Relaxed surfaces of AgGe2Br5 (C2/m)

Miller indices refer to the conventional cell with roughly a = 20.4 Å, b = 4.0 Å, c = 5.7 Å, beta = 101.8°. A slab's termination, or an adsorbate's site, needn't be the most stable one. Unless it was free, the lattice is the bulk crystal's, which may come from another functional.

A (100) slab (2 Ag, 10 Br and 4 Ge atoms), relaxed in r2SCAN+rVV10:
16
Lattice="3.9482 0 0 0 5.7779 0 0 0 32.6274" pbc="T T F"
Br 0 3.722 7.207
Ge 1.974 3.749 8.955
Br 1.974 1.2 9.228
Ag 0 1.044 11.301
Br 0 3.934 11.305
Br 1.974 0.896 13.373
Ge 1.974 4.122 13.652
Br 0 4.157 15.398
Br 1.974 1.272 17.229
Ge 0 1.308 18.975
Br 0 4.534 19.254
Br 1.974 1.495 21.322
Ag 1.974 4.385 21.326
Br 0 4.23 23.399
Ge 0 1.68 23.672
Br 1.974 1.708 25.421

A (401) slab (8 Ag, 40 Br and 16 Ge atoms), relaxed in r2SCAN+rVV10:
64
Lattice="7.8963 0 0 1.9741 17.1624 0 0 0 28.1074" pbc="T T F"
Br 7.811 9.106 7.137
Br 3.861 9.175 7.183
Br 8.021 2.346 7.283
Br 1.891 5.945 7.397
Br 5.729 5.943 7.374
Ge 1.859 8.146 8.605
Ge 5.809 8.147 8.6
Ge 1.629 1.257 8.904
Ag 7.685 4.697 8.893
Ag 3.774 4.848 9.155
Ge 5.523 1.087 9.31
Br 7.71 0.182 10.376
Br 1.827 3.274 10.402
Br 5.718 3.343 10.48
Br 7.92 13.829 10.486
Br 3.923 13.894 10.527
Br 7.831 6.95 10.688
Br 3.9 7.088 10.793
Br 1.984 10.673 10.794
Br 5.895 10.691 10.797
Br 4.102 0.046 10.934
Ge 1.965 12.916 11.979
Ge 5.926 12.916 11.988
Ag 7.901 9.31 12.3
Ag 3.904 9.444 12.497
Ge 1.935 5.781 12.765
Ge 5.886 5.797 12.754
Br 2.002 1.448 13.863
Br 5.977 1.466 13.894
Br 5.91 8.048 13.925
Br 1.93 8.006 13.989
Br 7.87 11.678 14.016
Br 3.975 11.781 14.091
Br 2.019 15.454 14.119
Br 3.893 4.832 14.214
Br 7.869 4.85 14.244
Br 5.935 15.412 14.183
Ge 7.936 0.516 15.343
Ge 3.984 0.5 15.353
Ag 7.941 14.016 15.611
Ag 3.943 14.15 15.807
Ge 1.983 10.544 16.129
Ge 5.918 10.544 16.12
Br 5.768 6.252 17.174
Br 1.964 12.787 17.313
Br 5.949 12.769 17.311
Br 7.945 16.371 17.314
Br 4.014 16.51 17.419
Br 4.153 2.954 17.627
Br 3.924 9.631 17.621
Br 7.921 9.566 17.58
Br 8.043 3.024 17.705
Br 2.16 6.116 17.732
Ge 4.348 5.21 18.797
Ag 6.096 1.45 18.952
Ag 2.185 1.601 19.214
Ge 8.241 5.04 19.204
Ge 2.089 15.314 19.502
Ge 6.035 15.313 19.507
Br 0.083 0.353 20.711
Br 4.142 0.354 20.733
Br 1.849 3.952 20.824
Br 7.983 14.285 20.925
Br 4.034 14.354 20.97

A (201) slab (6 Ag, 30 Br and 12 Ge atoms), relaxed in r2SCAN+rVV10:
48
Lattice="7.8963 0 0 1.9741 12.9182 0 0 0 27.8391" pbc="T T F"
Br 8.034 1.798 7.201
Br 1.938 5.243 8.229
Br 5.755 5.282 8.218
Ge 1.637 0.328 8.496
Br 7.859 8.366 8.647
Ge 5.529 0.057 8.835
Br 3.875 8.468 8.75
Ag 7.709 3.663 9.347
Br 9.687 11.828 9.635
Ag 3.801 3.747 9.688
Ge 1.897 7.121 9.895
Ge 5.854 7.15 9.902
Br 6.083 11.557 10.14
Br 1.837 1.896 10.459
Br 5.736 1.946 10.539
Br 7.838 5.454 11.599
Br 3.929 5.576 11.762
Br 1.993 9.032 12.718
Br 5.922 8.972 12.782
Ge 1.945 3.766 13.335
Ge 5.89 3.8 13.319
Br 3.959 12.134 13.355
Br 7.943 12.149 13.393
Ag 7.954 7.233 13.788
Ag 3.891 7.364 14.051
Br 3.901 2.448 14.446
Br 7.886 2.463 14.484
Ge 2.003 10.831 14.504
Ge 5.954 10.797 14.52
Br 1.955 5.564 15.121
Br 5.923 5.625 15.057
Br 7.915 9.02 16.077
Br 4.007 9.143 16.24
Br 6.108 12.651 17.3
Br 2.111 12.7 17.38
Br 5.761 3.04 17.699
Ge 5.99 7.447 17.938
Ge 2.051 7.476 17.944
Br 2.158 2.769 18.204
Ag 8.044 10.85 18.151
Ag 4.136 10.934 18.492
Ge 4.341 1.621 19.004
Br 7.969 6.129 19.089
Br 3.986 6.231 19.192
Ge 0.337 1.351 19.343
Br 6.089 9.315 19.621
Br 2.01 9.354 19.61
Br 3.81 12.799 20.638

A (001) slab (6 Ag, 30 Br and 12 Ge atoms), relaxed in r2SCAN+rVV10:
48
Lattice="7.8963 0 0 1.9741 10.2948 0 0 0 31.2639" pbc="T T F"
Br 0.232 0.82 7.181
Ge 3.712 9.229 7.66
Ge 7.591 8.808 7.856
Br 1.901 7.441 8.025
Br 6.211 6.903 8.297
Br 1.955 3.421 9.647
Br 5.806 3.392 9.607
Ag 7.763 1.458 9.961
Br 3.909 9.716 10.12
Ag 3.867 1.431 10.248
Br 7.778 9.677 10.243
Br 3.945 6.01 11.509
Br 7.896 5.97 11.537
Ge 1.95 4.299 11.999
Ge 5.877 4.309 11.966
Br 7.909 2.025 12.758
Br 3.959 2.046 12.947
Ge 3.952 10.057 13.542
Ge 7.891 10.064 13.573
Br 1.979 8.367 13.995
Br 5.931 8.37 14.017
Br 5.904 4.726 15.303
Br 1.992 4.724 15.352
Ag 7.887 2.685 15.497
Ag 3.957 2.66 15.767
Br 1.956 0.621 15.912
Br 5.941 0.62 15.961
Br 7.888 7.27 17.247
Br 3.943 7.273 17.269
Ge 1.97 5.583 17.722
Ge 5.928 5.576 17.691
Br 7.886 3.299 18.317
Br 3.935 3.32 18.506
Ge 1.999 1.046 19.265
Ge 5.968 1.036 19.298
Br 5.923 9.67 19.727
Br 1.977 9.63 19.755
Ag 7.978 3.915 21.016
Br 6.04 5.963 21.021
Br 2.013 5.924 21.143
Ag 4.081 3.887 21.303
Br 1.993 1.924 21.617
Br 6.038 1.953 21.657
Br 7.608 8.737 22.967
Br 4.022 8.198 23.239
Ge 6.227 6.831 23.408
Ge 2.21 6.411 23.604
Br 3.717 4.525 24.083

A (110) slab (3 Ag, 15 Br and 6 Ge atoms), relaxed in r2SCAN+rVV10:
24
Lattice="5.7779 0 0 -2.3809 10.2084 0 0 0 25.2244" pbc="T T F"
Br -0.076 1.585 7.327
Ge 3.249 1.944 7.504
Br 0.269 5.327 7.954
Br 0.608 9.794 8.45
Ag -2.158 9.647 9.033
Br 3.182 3.184 9.699
Ge 0.321 6.737 9.857
Br 3.474 7.166 10.017
Br -0.087 0.962 11.355
Ge 3.105 1.07 11.369
Br 0.322 4.764 11.675
Br 0.508 8.681 12.612
Ag 3.397 8.681 12.612
Br 3.075 2.39 13.55
Ge 0.292 6.084 13.856
Br 3.484 6.193 13.869
Br 3.321 10.196 15.207
Ge 3.076 0.418 15.368
Br 0.215 3.97 15.525
Ag 3.174 7.716 16.191
Br 0.408 7.569 16.775
Br 3.128 1.827 17.271
Ge 0.149 5.211 17.721
Br 3.473 5.57 17.898

A (312) slab (6 Ag, 30 Br and 12 Ge atoms), relaxed in r2SCAN+rVV10 with the first 22 atoms held:
48
Lattice="9.7845 0 0 3.3734 11.3875 0 0 0 28.9196" pbc="T T F"
Br 8.568 1.217 11.301
Br 5.512 3.413 11.542
Ge 3.83 8.394 11.624
Ge 7.006 2.178 13.195
Br 5.324 7.158 13.277
Br 5.381 0.108 13.352
Ag 3.825 4.731 13.434
Br 8.717 4.731 13.434
Br 12.053 9.355 13.517
Br 2.325 2.304 13.592
Ge 10.429 7.284 13.674
Ge 3.819 1.069 15.245
Br 2.138 6.049 15.327
Br 5.569 10.386 15.402
Br 5.531 3.622 15.485
Ag 10.423 3.622 15.485
Br 8.924 1.195 15.643
Br 8.867 8.245 15.568
Ge 7.242 6.175 15.725
Ge 4.007 11.347 17.296
Br 8.736 4.939 17.378
Br 5.68 7.136 17.618
Br 4.547 3.334 6.8
Br 2.035 5.959 7.4
Ge 3.525 4.356 8.66
Br 1.698 2.337 9.003
Br 8.489 4.441 9.405
Ag 10.254 6.549 9.407
Br 5.607 7.261 9.366
Ge 6.954 9.38 9.461
Br 8.797 8.308 10.844
Ge 10.122 3.279 10.93
Ag 7.035 5.815 11.426
Br 5.773 10.425 11.382
Br 2.289 6.063 11.465
Br 2.175 2.29 17.455
Ag 7.213 2.538 17.494
Br 11.848 9.316 17.537
Ge 4.126 5.074 17.989
Br 5.451 0.045 18.075
Ag 3.994 1.803 19.513
Br 5.759 3.912 19.515
Ge 10.667 10.361 19.459
Br 8.641 1.092 19.554
Br 2.765 6.016 19.917
Ge 10.723 3.997 20.26
Br 2.428 2.394 21.52
Br 9.701 5.019 22.119
